Relaxed structures from a DFT study of a vacancy of In in InGaZnO4 (P2/m)

They can include metastable forms and reference structures, such as a clean host or a free molecule. Learned potentials proposed many of the starting structures, and made any amorphous part.

A periodic cell (Ga24In23O96Zn24, net moment 1 μB), relaxed in HSE06:
167
Lattice="-6.6269 -7.6318 8.5523 -6.6422 7.5823 -8.6074 -3.3892 -9.5682 -8.6349" pbc="T T T"
O -9.938 -1.898 -14.984
O -13.29 -5.868 -12.887
O -6.766 -5.825 -12.842
O -11.554 -2.958 -12.756
O -8.358 -2.914 -12.829
O -9.993 -5.806 -12.716
O -8.339 2.814 -12.621
In -11.629 -4.875 -11.725
In -8.384 -4.819 -11.72
In -9.976 -1.982 -11.71
In -8.318 0.875 -11.648
O -11.689 -6.771 -10.692
O -6.803 -3.896 -10.673
O -8.379 -1.04 -10.686
O -8.373 -6.724 -10.578
O -10.01 -3.884 -10.571
O -4.849 -4.675 -8.805
Zn -11.665 -6.737 -8.694
Zn -5.023 -6.637 -8.743
Zn -6.653 -3.855 -8.711
Zn -8.346 -1.03 -8.71
Ga -13.343 -9.599 -8.624
Ga -6.69 -9.555 -8.619
Ga -8.359 -6.719 -8.64
Ga -10.022 -3.877 -8.636
Ga -5.105 -0.969 -8.574
Zn -9.98 1.802 -8.644
Ga -6.681 1.847 -8.598
Ga -8.312 4.707 -8.576
O -13.415 -7.702 -8.474
O -6.723 -7.653 -8.471
O -8.399 -4.835 -8.393
O -10.081 -1.995 -8.429
O -6.707 3.726 -8.38
O -9.946 -7.645 -8.333
O -11.621 -4.79 -8.32
O -8.26 0.893 -8.286
O -6.673 -1.946 -8.203
O -13.347 -9.611 -6.521
O -6.681 -9.541 -6.544
O -15.028 -6.74 -6.497
O -8.357 -6.738 -6.468
O -10.052 -3.882 -6.459
O -11.72 -1.04 -6.467
O -8.356 4.7 -6.468
O -9.928 -9.545 -6.395
O -11.601 -6.699 -6.409
O -4.978 -6.602 -6.365
O -6.536 -3.865 -6.38
O -3.465 -3.919 -6.382
O -9.931 1.848 -6.383
O -6.734 1.848 -6.407
O -13.257 -3.843 -6.333
O -8.293 -0.984 -6.29
O -5.107 -0.993 -6.346
O -4.926 4.784 -6.33
Ga -14.951 -10.528 -6.195
Ga -8.3 -10.519 -6.236
Zn -5.006 -10.508 -6.123
Zn -13.314 -7.682 -6.098
Ga -9.97 -7.668 -6.132
Zn -6.675 -7.646 -6.083
Ga -3.355 -7.61 -6.139
Ga -11.635 -4.828 -6.143
Zn -8.328 -4.788 -6.139
Zn -10.006 -1.954 -6.057
Ga -6.677 -1.955 -6.119
Ga -8.306 0.894 -6.121
Zn -6.642 3.783 -6.065
Zn -11.628 -10.527 -6.003
Zn -3.411 -1.895 -5.967
Zn -5.013 0.95 -6.045
Ga -5.025 -4.807 -5.883
O -8.029 -10.663 -4.412
O -9.957 -7.495 -4.263
O -3.411 -7.625 -4.197
O -11.651 -4.83 -4.205
O -13.297 -1.966 -4.177
O -6.67 -1.982 -4.168
O -8.319 0.902 -4.179
O -9.999 -13.288 -4.056
O -11.741 -10.646 -4.097
O -13.299 -7.666 -4.129
O -8.287 -4.678 -4.14
O -9.986 -1.919 -4.07
O -11.616 0.939 -4.071
O -4.97 0.919 -4.052
O -6.735 -7.7 -4.022
O -5.031 -4.822 -4.042
O -3.314 -1.949 -4.013
In -8.253 -12.394 -3.282
In -8.381 -6.596 -3.282
In -11.804 -12.462 -3.192
In -6.632 -9.676 -3.235
In -13.232 -9.591 -3.095
In -11.6 -6.829 -3.082
In -13.281 -3.899 -3.077
In -10.01 -3.846 -3.098
In -8.323 -0.992 -3.065
In -5.002 -0.992 -3.054
In -6.64 1.855 -3.053
In -5.033 -6.749 -2.973
In -6.69 -3.824 -2.971
In -11.633 -0.987 -3.046
In -1.668 -0.968 -3
In -9.953 1.864 -3.049
In -3.348 1.871 -3.046
In -3.329 -3.845 -2.942
O -11.715 -14.352 -2.185
O -6.625 -11.545 -2.14
O -9.964 -5.774 -2.094
O -11.659 -2.916 -2.072
O -6.665 -0.061 -2.054
O -8.355 -14.246 -2.012
O -5.071 -8.673 -1.984
O -13.29 -5.776 -1.975
O -6.742 -5.8 -1.986
O -3.365 -5.795 -2.022
O -5.02 -2.893 -2.017
O -9.251 -10.711 -1.873
O -8.607 -9.584 -1.891
O -11.859 -8.534 -1.86
O -8.355 -2.891 -1.942
O -1.658 -2.873 -1.907
O -9.967 -0.026 -1.946
O -3.326 -0.02 -1.925
Zn -6.662 -11.475 -0.165
Zn -10 -17.167 -0.111
Ga -8.367 -14.293 -0.066
Zn -9.977 -5.77 -0.115
Zn -11.626 -2.898 -0.089
Zn -6.632 -0.02 -0.05
Ga -5.059 -8.637 -0.026
Ga -6.711 -5.784 -0.032
Ga -8.332 -2.892 0.008
Zn -4.996 -2.899 -0.029
O -8.409 -12.398 0.148
Zn -8.384 -8.659 0.114
O -5.1 -6.755 0.135
O -6.735 -3.91 0.13
O -9.969 -15.207 0.237
Ga -9.988 -11.404 0.21
O -11.691 -6.716 0.25
O -8.286 -6.742 0.229
O -8.348 -1.016 0.166
O -1.693 -0.988 0.193
O -6.659 -9.551 0.257
O -9.925 -3.837 0.3
O -3.265 -3.825 0.287
O -11.557 -0.958 0.28
O -4.899 -0.939 0.321
O -10.115 -9.551 0.362
O -6.715 -5.767 2.144
O -8.332 -2.915 2.129
O -9.882 -5.732 2.24
O -4.932 -2.895 2.191
O -8.254 -8.58 2.28
Ga -9.945 -3.838 2.408
Ga -3.3 -3.84 2.424
Ga -6.64 -9.561 2.513
Ga -8.295 -6.69 2.507
Zn -8.3 -12.425 2.579
Zn -5.007 -6.692 2.556
Zn -6.647 -3.825 2.554
O -8.289 -6.703 4.415
In -6.624 -5.695 5.541
O -6.655 -7.615 6.535

A periodic cell (Ga24In23O96Zn24, charge -3), relaxed in HSE06:
167
Lattice="-6.6269 -7.6318 8.5523 -6.6422 7.5823 -8.6074 -3.3892 -9.5682 -8.6349" pbc="T T T"
O -9.975 -1.934 -14.896
Ga -8.361 -2.923 -14.727
O -13.347 -5.814 -12.815
O -6.704 -5.785 -12.79
O -8.366 -2.925 -12.775
O -10.018 -0.062 -12.774
O -9.996 -5.784 -12.664
O -11.65 -2.937 -12.673
O -8.323 2.827 -12.657
In -11.681 -4.873 -11.682
In -8.363 -4.843 -11.667
In -10.014 -1.976 -11.662
In -6.691 -1.96 -11.667
In -8.342 0.906 -11.654
O -11.711 -6.755 -10.658
O -6.708 -3.883 -10.674
O -8.365 -1.021 -10.669
O -8.338 -6.723 -10.561
O -10.016 -3.88 -10.553
Ga -13.384 -9.614 -8.652
Zn -11.679 -6.744 -8.697
Zn -5.031 -6.732 -8.694
Zn -6.681 -3.875 -8.678
Zn -8.332 -1.006 -8.665
Ga -8.375 -6.75 -8.639
Ga -10.025 -3.885 -8.606
Ga -5.02 -0.997 -8.608
Ga -6.676 1.855 -8.595
O -13.396 -7.711 -8.35
O -6.755 -7.718 -8.412
O -8.41 -4.869 -8.44
O -10.057 -1.997 -8.441
O -6.733 3.74 -8.388
O -9.974 -7.651 -8.27
O -11.634 -4.803 -8.326
O -4.959 -4.798 -8.332
O -6.618 -1.929 -8.343
O -8.277 0.934 -8.332
O -8.375 -6.749 -6.456
O -10.035 -3.901 -6.512
O -11.702 -1.032 -6.52
O -5.025 -0.996 -6.527
O -6.671 1.836 -6.506
O -13.39 -9.623 -6.439
O -6.728 -9.597 -6.429
O -15.049 -6.754 -6.45
O -3.417 -3.854 -6.439
O -13.253 -3.834 -6.37
O -6.612 -3.841 -6.432
O -8.237 -0.958 -6.383
O -9.929 1.887 -6.413
O -8.345 4.682 -6.408
O -9.951 -9.555 -6.341
O -11.598 -6.683 -6.342
O -4.964 -6.668 -6.345
O -4.942 4.756 -6.252
Ga -8.333 -10.525 -6.171
Ga -9.984 -7.667 -6.176
Zn -11.676 -10.546 -6.117
Zn -5.036 -10.53 -6.055
Zn -13.328 -7.677 -6.104
Zn -6.678 -7.663 -6.065
Ga -3.36 -7.642 -6.109
Ga -11.634 -4.801 -6.142
Zn -8.329 -4.808 -6.085
Ga -5.008 -4.785 -6.113
Ga -6.625 -1.938 -6.13
Ga -8.286 0.927 -6.113
Zn -4.977 0.925 -6.064
Zn -9.958 -1.941 -6.037
Zn -3.358 -1.921 -6.021
Zn -6.649 3.748 -6.005
O -6.412 -2.058 -4.304
O -8.286 1.168 -4.286
O -8.344 -10.531 -4.218
O -9.992 -7.672 -4.229
O -11.671 -4.829 -4.221
O -5.012 -4.806 -4.192
O -10.178 -2.059 -4.169
O -9.996 -13.395 -4.12
O -11.644 -10.531 -4.113
O -13.3 -7.669 -4.108
O -6.65 -7.648 -4.08
O -8.298 -4.797 -4.124
O -3.312 -1.903 -4.052
O -11.605 0.923 -4.11
O -4.932 0.952 -4.107
In -11.666 -12.458 -3.128
In -8.341 -12.458 -3.121
In -9.995 -9.576 -3.12
In -6.683 -9.567 -3.087
In -11.646 -6.709 -3.115
In -8.327 -6.678 -3.1
In -5.026 -6.676 -3.053
In -13.288 -3.853 -3.102
In -9.945 -3.783 -3.076
In -3.369 -3.817 -3.059
In -6.72 -3.742 -3.08
In -11.554 -1.006 -3.065
In -5.065 -0.978 -3.082
In -9.899 1.759 -3.068
In -6.674 1.8 -3.071
In -1.675 -0.967 -3.046
In -3.331 1.869 -3.045
O -11.685 -14.379 -2.125
O -6.716 -11.487 -2.094
O -8.358 -8.615 -2.109
O -10.013 -5.768 -2.118
O -3.37 -5.739 -2.055
O -8.354 -14.328 -1.983
O -9.991 -11.49 -2.008
O -11.642 -8.627 -2.007
O -5.022 -8.604 -1.957
O -13.304 -5.767 -1.992
O -6.661 -5.738 -1.967
O -11.687 -2.936 -2.04
O -5.014 -2.906 -2.037
O -6.441 0.076 -1.978
O -8.333 -3.152 -1.861
O -1.686 -2.871 -1.925
O -3.293 -0.02 -1.924
O -10.207 0.074 -1.843
Ga -8.358 -14.349 -0.062
Ga -10.006 -11.493 -0.066
Zn -6.688 -11.471 -0.11
Zn -8.33 -8.605 -0.119
Zn -9.97 -5.731 -0.142
Zn -3.345 -5.725 -0.058
Zn -11.642 -2.908 -0.083
Zn -4.993 -2.876 -0.076
Zn -6.661 -0.043 -0.11
Ga -5.033 -8.609 -0.004
Ga -6.676 -5.739 -0.038
Ga -8.333 -2.91 -0.034
Ga -1.688 -2.874 0.01
Ga -3.335 -0.029 -0.006
O -10.033 -9.617 0.114
O -11.677 -6.74 0.105
O -8.402 -12.466 0.171
O -5.073 -6.721 0.154
O -8.382 -1.026 0.236
O -1.717 -0.995 0.24
O -9.949 -15.28 0.264
O -6.638 -9.538 0.254
O -8.274 -6.666 0.261
O -6.69 -3.87 0.266
O -3.283 -3.779 0.315
O -9.948 -3.82 0.359
O -11.594 -0.987 0.38
O -4.917 -0.952 0.373
O -6.694 -5.787 2.145
O -8.26 -8.571 2.22
O -9.886 -5.723 2.241
O -8.342 -2.918 2.185
O -4.904 -2.845 2.306
Ga -9.943 -3.839 2.448
Zn -8.335 -12.402 2.519
Ga -6.642 -9.537 2.466
Ga -8.289 -6.692 2.451
Zn -4.984 -6.69 2.536
Zn -6.632 -3.841 2.519
Ga -3.301 -3.827 2.498
O -6.684 -9.546 4.385
O -8.291 -6.695 4.385
In -6.608 -5.749 5.519
O -6.665 -7.663 6.512
Zn -6.619 -7.645 8.481

A periodic cell (Ga24In23O96Zn24, charge -1, net moment 2 μB), relaxed in HSE06:
167
Lattice="-6.6269 -7.6318 8.5523 -6.6422 7.5823 -8.6074 -3.3892 -9.5682 -8.6349" pbc="T T T"
O -9.937 -1.951 -14.943
O -13.349 -5.804 -12.826
O -6.678 -5.752 -12.776
O -8.319 -2.903 -12.776
O -10.012 -0.073 -12.793
O -9.993 -5.765 -12.687
O -11.6 -2.941 -12.72
O -8.319 2.809 -12.667
In -11.684 -4.843 -11.696
In -8.344 -4.814 -11.679
In -10.008 -1.972 -11.681
In -8.332 0.898 -11.666
In -6.689 -1.912 -11.556
O -11.698 -6.754 -10.695
O -6.7 -3.868 -10.651
O -8.351 -6.719 -10.572
O -10.004 -3.872 -10.569
O -8.416 -1.004 -10.642
Ga -13.36 -9.609 -8.665
Zn -11.676 -6.736 -8.698
Zn -5.035 -6.724 -8.672
Zn -6.695 -3.861 -8.657
Zn -8.354 -1.001 -8.66
Ga -6.711 -9.593 -8.622
Ga -8.365 -6.728 -8.623
Ga -10.03 -3.876 -8.628
Ga -5.06 -1 -8.607
Ga -6.671 1.851 -8.607
Ga -8.322 4.695 -8.601
O -13.399 -7.735 -8.462
O -6.754 -7.707 -8.441
O -8.416 -4.84 -8.43
O -10.079 -1.994 -8.418
O -6.705 3.733 -8.38
O -9.962 -7.65 -8.348
O -11.623 -4.792 -8.333
O -8.272 0.936 -8.284
O -5.007 -4.794 -8.246
O -6.662 -1.933 -8.239
O -13.361 -9.626 -6.505
O -6.712 -9.594 -6.515
O -15.02 -6.784 -6.476
O -8.367 -6.733 -6.508
O -10.048 -3.892 -6.464
O -11.697 -1.033 -6.454
O -9.92 -9.535 -6.388
O -11.614 -6.699 -6.417
O -3.412 -3.877 -6.406
O -5.063 -1.01 -6.409
O -6.711 1.851 -6.408
O -8.354 4.687 -6.443
O -4.958 -6.687 -6.324
O -13.244 -3.842 -6.347
O -6.62 -3.82 -6.314
O -8.282 -0.955 -6.318
O -9.922 1.89 -6.346
O -4.911 4.778 -6.285
Ga -14.953 -10.544 -6.164
Zn -11.617 -10.517 -6.248
Ga -8.314 -10.528 -6.147
Zn -5.02 -10.526 -6.094
Zn -13.314 -7.692 -6.086
Ga -9.975 -7.65 -6.135
Zn -6.679 -7.667 -6.097
Ga -3.344 -7.651 -6.126
Ga -11.64 -4.826 -6.147
Zn -8.339 -4.804 -6.082
Ga -5.009 -4.799 -6.131
Zn -9.996 -1.956 -6.069
Ga -6.663 -1.934 -6.132
Ga -8.305 0.928 -6.126
Zn -4.996 0.932 -6.053
Zn -3.376 -1.948 -6.03
Zn -6.64 3.784 -6.038
O -8.162 -10.61 -4.295
O -9.972 -7.48 -4.283
O -11.806 -10.618 -4.24
O -11.652 -4.831 -4.214
O -5.023 -4.808 -4.182
O -13.297 -1.967 -4.211
O -6.664 -1.936 -4.185
O -8.315 0.923 -4.184
O -10.008 -13.393 -4.123
O -13.307 -7.683 -4.114
O -6.674 -7.66 -4.103
O -8.304 -4.746 -4.1
O -9.961 -1.941 -4.084
O -11.596 0.912 -4.082
O -4.962 0.944 -4.055
O -3.317 -1.919 -4.047
In -6.685 -9.616 -3.198
In -8.373 -6.692 -3.188
In -8.401 -12.348 -3.105
In -11.6 -6.811 -3.097
In -5.03 -6.713 -3.076
In -13.289 -3.893 -3.107
In -9.995 -3.867 -3.093
In -6.666 -3.845 -3.069
In -3.348 -3.842 -3.06
In -11.627 -1.004 -3.087
In -8.314 -0.986 -3.086
In -4.992 -0.98 -3.06
In -9.965 1.885 -3.067
In -6.637 1.883 -3.06
In -3.319 1.886 -3.05
In -11.628 -12.467 -3.013
In -1.671 -0.973 -3.033
O -11.697 -14.413 -2.102
O -6.694 -11.476 -2.087
O -9.993 -5.766 -2.078
O -3.381 -5.762 -2.067
O -11.657 -2.921 -2.092
O -5.023 -2.903 -2.064
O -6.667 -0.04 -2.073
O -8.349 -14.329 -1.988
O -5.055 -8.624 -1.978
O -8.195 -8.54 -1.962
O -13.295 -5.773 -1.983
O -6.696 -5.776 -1.978
O -8.322 -2.887 -1.962
O -9.957 -0.041 -1.963
O -10.028 -11.68 -1.919
O -11.839 -8.549 -1.906
O -1.67 -2.882 -1.935
O -3.321 -0.023 -1.934
Ga -8.36 -14.333 -0.055
Ga -10.026 -11.509 -0.067
Zn -6.687 -11.467 -0.116
Zn -9.98 -5.756 -0.11
Zn -3.345 -5.743 -0.081
Zn -11.622 -2.908 -0.109
Zn -4.989 -2.891 -0.066
Zn -6.609 -0.011 -0.089
Zn -8.384 -8.642 0.046
Ga -5.048 -8.615 -0.038
Ga -6.689 -5.77 -0.035
Ga -8.322 -2.91 -0.031
O -8.387 -12.46 0.216
O -10.081 -9.624 0.186
O -11.687 -6.733 0.226
O -5.074 -6.737 0.166
O -6.72 -3.892 0.157
O -8.346 -1.015 0.183
O -1.702 -1.004 0.199
O -9.953 -15.267 0.262
O -6.639 -9.533 0.303
O -8.285 -6.686 0.305
O -9.921 -3.821 0.293
O -3.274 -3.81 0.289
O -11.556 -0.976 0.279
O -4.921 -0.949 0.289
O -6.691 -5.77 2.14
O -8.327 -2.905 2.128
O -4.924 -2.858 2.207
O -8.266 -8.576 2.25
O -9.891 -5.699 2.276
Zn -8.325 -12.423 2.496
Ga -6.641 -9.55 2.463
Ga -8.289 -6.681 2.465
Zn -4.99 -6.683 2.542
Ga -9.923 -3.821 2.468
Zn -6.631 -3.834 2.544
Ga -3.314 -3.81 2.487
O -8.289 -6.703 4.395
In -6.617 -5.724 5.526
O -6.651 -7.65 6.517
Zn -6.616 -7.635 8.502

A periodic cell (Ga24In23O96Zn24, charge -1), relaxed in HSE06:
167
Lattice="-6.6269 -7.6318 8.5523 -6.6422 7.5823 -8.6074 -3.3892 -9.5682 -8.6349" pbc="T T T"
O -9.935 -1.901 -14.985
O -13.288 -5.867 -12.887
O -6.761 -5.822 -12.837
O -11.553 -2.96 -12.756
O -8.356 -2.914 -12.828
O -9.992 -5.807 -12.717
O -8.336 2.813 -12.625
In -11.629 -4.875 -11.724
In -8.384 -4.82 -11.72
In -9.975 -1.982 -11.71
In -8.316 0.874 -11.65
O -11.689 -6.772 -10.692
O -6.809 -3.893 -10.669
O -8.377 -1.041 -10.685
O -8.373 -6.725 -10.577
O -10.009 -3.885 -10.572
O -4.842 -4.672 -8.836
Zn -11.664 -6.739 -8.694
Zn -5.02 -6.637 -8.739
Zn -6.651 -3.857 -8.707
Zn -8.346 -1.031 -8.709
Ga -13.341 -9.6 -8.625
Ga -6.689 -9.555 -8.619
Ga -8.359 -6.722 -8.639
Ga -10.019 -3.88 -8.636
Ga -5.103 -0.969 -8.574
Zn -9.979 1.801 -8.643
Ga -6.68 1.847 -8.598
Ga -8.31 4.707 -8.576
O -13.413 -7.705 -8.473
O -6.722 -7.655 -8.47
O -8.397 -4.838 -8.393
O -10.078 -1.998 -8.426
O -6.705 3.726 -8.378
O -9.946 -7.648 -8.335
O -11.619 -4.793 -8.322
O -8.258 0.893 -8.285
O -6.672 -1.946 -8.204
O -13.344 -9.614 -6.519
O -6.681 -9.542 -6.545
O -15.024 -6.741 -6.501
O -8.357 -6.742 -6.473
O -10.05 -3.886 -6.46
O -11.718 -1.044 -6.47
O -8.353 4.7 -6.468
O -9.928 -9.548 -6.394
O -11.599 -6.702 -6.411
O -4.974 -6.601 -6.377
O -6.534 -3.869 -6.389
O -3.465 -3.922 -6.39
O -9.928 1.849 -6.383
O -6.732 1.848 -6.407
O -13.254 -3.846 -6.339
O -8.291 -0.985 -6.292
O -5.106 -0.994 -6.347
O -4.924 4.783 -6.327
Ga -14.95 -10.529 -6.194
Ga -8.299 -10.52 -6.235
Zn -5.005 -10.507 -6.123
Zn -13.312 -7.683 -6.099
Ga -9.969 -7.671 -6.131
Zn -6.672 -7.646 -6.083
Ga -3.352 -7.611 -6.142
Ga -11.634 -4.83 -6.145
Zn -8.325 -4.793 -6.137
Zn -10.004 -1.957 -6.06
Ga -6.676 -1.957 -6.12
Ga -8.304 0.893 -6.122
Zn -6.64 3.783 -6.065
Zn -11.626 -10.529 -5.996
Zn -3.408 -1.898 -5.97
Zn -5.011 0.949 -6.046
Ga -5.024 -4.808 -5.882
O -8.03 -10.662 -4.411
O -9.957 -7.498 -4.263
O -3.406 -7.626 -4.201
O -11.65 -4.833 -4.208
O -13.295 -1.968 -4.18
O -6.67 -1.985 -4.17
O -8.317 0.901 -4.18
O -10.002 -13.289 -4.054
O -11.739 -10.649 -4.09
O -13.296 -7.669 -4.131
O -8.285 -4.684 -4.14
O -9.984 -1.922 -4.073
O -11.614 0.937 -4.074
O -4.969 0.919 -4.053
O -6.726 -7.699 -4.028
O -5.028 -4.822 -4.042
O -3.313 -1.951 -4.016
In -8.254 -12.396 -3.282
In -8.379 -6.603 -3.274
In -11.8 -12.462 -3.172
In -6.631 -9.673 -3.235
In -13.231 -9.592 -3.093
In -11.598 -6.83 -3.082
In -13.279 -3.9 -3.079
In -10.008 -3.849 -3.1
In -8.322 -0.995 -3.066
In -5.001 -0.994 -3.056
In -9.952 1.862 -3.051
In -6.639 1.853 -3.052
In -5.031 -6.75 -2.972
In -6.69 -3.827 -2.967
In -11.632 -0.989 -3.05
In -1.667 -0.969 -3.003
In -3.347 1.869 -3.047
In -3.327 -3.846 -2.942
O -11.715 -14.36 -2.181
O -6.626 -11.544 -2.14
O -9.968 -5.774 -2.091
O -11.658 -2.917 -2.072
O -6.665 -0.063 -2.054
O -8.353 -14.249 -2.013
O -5.067 -8.674 -1.982
O -13.289 -5.778 -1.975
O -6.739 -5.8 -1.98
O -3.362 -5.796 -2.021
O -5.019 -2.892 -2.015
O -9.259 -10.718 -1.872
O -8.618 -9.59 -1.892
O -11.856 -8.536 -1.86
O -8.356 -2.892 -1.941
O -1.656 -2.873 -1.906
O -9.967 -0.028 -1.946
O -3.326 -0.022 -1.925
Zn -6.66 -11.476 -0.164
Zn -9.999 -17.169 -0.113
Ga -8.364 -14.294 -0.067
Zn -9.978 -5.768 -0.114
Zn -11.624 -2.899 -0.09
Zn -6.631 -0.023 -0.051
Ga -5.057 -8.638 -0.024
Ga -6.708 -5.783 -0.027
Ga -8.331 -2.891 0.009
Zn -4.996 -2.899 -0.028
O -8.407 -12.4 0.146
Zn -8.384 -8.656 0.11
O -5.097 -6.755 0.142
O -6.735 -3.907 0.135
O -9.966 -15.21 0.237
Ga -9.986 -11.404 0.202
O -8.287 -6.739 0.237
O -8.347 -1.015 0.166
O -1.692 -0.988 0.195
O -6.661 -9.551 0.254
O -11.69 -6.716 0.251
O -9.924 -3.836 0.303
O -3.263 -3.825 0.289
O -11.555 -0.959 0.282
O -4.899 -0.94 0.321
O -10.115 -9.55 0.361
O -6.713 -5.765 2.145
O -8.331 -2.913 2.13
O -9.883 -5.73 2.243
O -4.931 -2.895 2.193
O -8.253 -8.582 2.278
Ga -9.943 -3.837 2.413
Ga -3.299 -3.841 2.423
Ga -6.641 -9.563 2.511
Ga -8.295 -6.69 2.503
Zn -8.3 -12.424 2.575
Zn -5.005 -6.694 2.552
Zn -6.647 -3.824 2.557
O -8.288 -6.705 4.412
In -6.623 -5.697 5.538
O -6.654 -7.617 6.534

A periodic cell (Ga24In23O96Zn24, net moment 1 μB), relaxed in HSE06:
167
Lattice="-6.6269 -7.6318 8.5523 -6.6422 7.5823 -8.6074 -3.3892 -9.5682 -8.6349" pbc="T T T"
O -9.936 -1.939 -14.943
O -13.312 -5.827 -12.858
O -6.713 -5.778 -12.8
O -8.318 -2.907 -12.78
O -10.01 -0.064 -12.789
O -9.992 -5.774 -12.69
O -11.603 -2.942 -12.721
O -8.326 2.813 -12.642
In -11.664 -4.845 -11.693
In -8.36 -4.817 -11.678
In -10.009 -1.97 -11.685
In -6.698 -1.909 -11.571
In -8.332 0.897 -11.645
O -11.7 -6.756 -10.699
O -6.681 -3.879 -10.679
O -8.35 -6.722 -10.574
O -10.003 -3.869 -10.569
O -8.415 -1.013 -10.64
Ga -13.364 -9.606 -8.668
Zn -11.678 -6.734 -8.7
Zn -5.037 -6.725 -8.677
Zn -6.688 -3.866 -8.678
Zn -8.353 -1.01 -8.657
Ga -6.709 -9.592 -8.613
Ga -8.365 -6.726 -8.623
Ga -10.031 -3.876 -8.624
Ga -5.065 -1.001 -8.622
Ga -6.668 1.845 -8.604
Ga -8.314 4.697 -8.586
O -13.412 -7.728 -8.483
O -6.748 -7.704 -8.446
O -9.964 -7.645 -8.351
O -8.409 -4.835 -8.442
O -10.081 -1.994 -8.414
O -6.7 3.726 -8.383
O -11.633 -4.788 -8.344
O -4.991 -4.792 -8.272
O -8.267 0.927 -8.285
O -6.655 -1.944 -8.248
O -13.364 -9.615 -6.504
O -6.713 -9.59 -6.505
O -15.024 -6.765 -6.492
O -8.365 -6.731 -6.516
O -10.052 -3.899 -6.473
O -11.704 -1.038 -6.45
O -8.342 4.69 -6.454
O -9.925 -9.529 -6.396
O -11.621 -6.697 -6.426
O -3.413 -3.867 -6.395
O -13.257 -3.848 -6.354
O -5.053 -1.024 -6.42
O -6.706 1.843 -6.412
O -9.918 1.875 -6.358
Zn -11.623 -10.508 -6.26
O -4.956 -6.679 -6.328
O -6.611 -3.83 -6.319
O -8.275 -0.967 -6.322
O -4.919 4.781 -6.296
Ga -14.954 -10.541 -6.171
Ga -8.321 -10.518 -6.154
Zn -5.016 -10.522 -6.096
Zn -13.319 -7.684 -6.085
Zn -6.68 -7.663 -6.094
Ga -9.978 -7.645 -6.143
Ga -3.342 -7.644 -6.119
Ga -11.646 -4.826 -6.149
Zn -8.341 -4.804 -6.086
Ga -5.023 -4.81 -6.085
Zn -9.996 -1.96 -6.074
Ga -6.657 -1.942 -6.134
Ga -8.299 0.917 -6.131
Zn -4.997 0.922 -6.052
Zn -3.371 -1.915 -5.975
Zn -6.636 3.777 -6.042
O -8.195 -10.588 -4.286
O -9.972 -7.476 -4.29
O -11.768 -10.597 -4.236
O -11.658 -4.829 -4.217
O -5.012 -4.806 -4.164
O -13.303 -1.971 -4.205
O -6.656 -1.943 -4.187
O -8.312 0.915 -4.189
O -10.008 -13.354 -4.109
O -13.314 -7.678 -4.116
O -6.669 -7.653 -4.101
O -8.301 -4.745 -4.105
O -9.962 -1.942 -4.089
O -11.596 0.922 -4.078
O -4.964 0.929 -4.054
O -3.316 -1.926 -4.018
In -8.308 -12.394 -3.229
In -6.682 -9.609 -3.2
In -8.374 -6.69 -3.193
In -11.705 -12.501 -3.135
In -11.599 -6.814 -3.102
In -5.029 -6.715 -3.057
In -13.285 -3.895 -3.09
In -9.998 -3.87 -3.101
In -6.669 -3.845 -3.066
In -11.627 -1.007 -3.09
In -8.313 -0.993 -3.094
In -9.954 1.869 -3.065
In -6.638 1.875 -3.062
In -3.345 -3.843 -3.016
In -4.998 -0.984 -3.044
In -1.667 -0.975 -3.015
In -3.329 1.87 -3.041
O -11.688 -14.375 -2.118
O -6.704 -11.489 -2.113
O -9.993 -5.767 -2.081
O -11.652 -2.92 -2.089
O -6.673 -0.045 -2.067
O -8.363 -14.283 -2.011
O -5.057 -8.629 -1.976
O -8.195 -8.539 -1.965
O -13.288 -5.781 -1.981
O -6.697 -5.769 -1.974
O -3.382 -5.767 -2.047
O -8.324 -2.89 -1.964
O -5.03 -2.906 -2.049
O -9.958 -0.043 -1.966
O -10.025 -11.635 -1.89
O -11.819 -8.577 -1.927
O -1.667 -2.882 -1.917
O -3.321 -0.023 -1.925
Ga -8.368 -14.33 -0.064
Zn -6.691 -11.466 -0.137
Zn -9.98 -5.762 -0.115
Zn -3.344 -5.754 -0.063
Zn -11.623 -2.906 -0.107
Zn -4.992 -2.888 -0.06
Zn -6.611 -0.007 -0.085
Zn -8.37 -8.63 0.047
Ga -5.05 -8.619 -0.032
Ga -6.688 -5.766 -0.036
Ga -8.324 -2.905 -0.043
Ga -10.023 -11.482 0.145
O -10.072 -9.619 0.144
O -9.955 -15.261 0.247
O -8.413 -12.449 0.17
O -11.685 -6.745 0.216
O -5.082 -6.739 0.173
O -6.725 -3.887 0.181
O -8.351 -1.017 0.188
O -1.7 -0.999 0.205
O -6.643 -9.54 0.299
O -8.279 -6.681 0.312
O -9.915 -3.822 0.303
O -3.277 -3.809 0.304
O -11.557 -0.973 0.282
O -4.92 -0.95 0.302
O -6.692 -5.765 2.164
O -8.337 -2.899 2.165
O -4.92 -2.856 2.239
O -8.271 -8.577 2.251
O -9.898 -5.71 2.268
Ga -9.938 -3.83 2.433
Ga -3.3 -3.821 2.445
Zn -8.307 -12.431 2.549
Ga -6.644 -9.555 2.47
Ga -8.291 -6.677 2.469
Zn -4.99 -6.689 2.542
Zn -6.635 -3.829 2.522
O -8.293 -6.7 4.404
In -6.619 -5.728 5.522
O -6.646 -7.644 6.519
Zn -6.615 -7.633 8.506
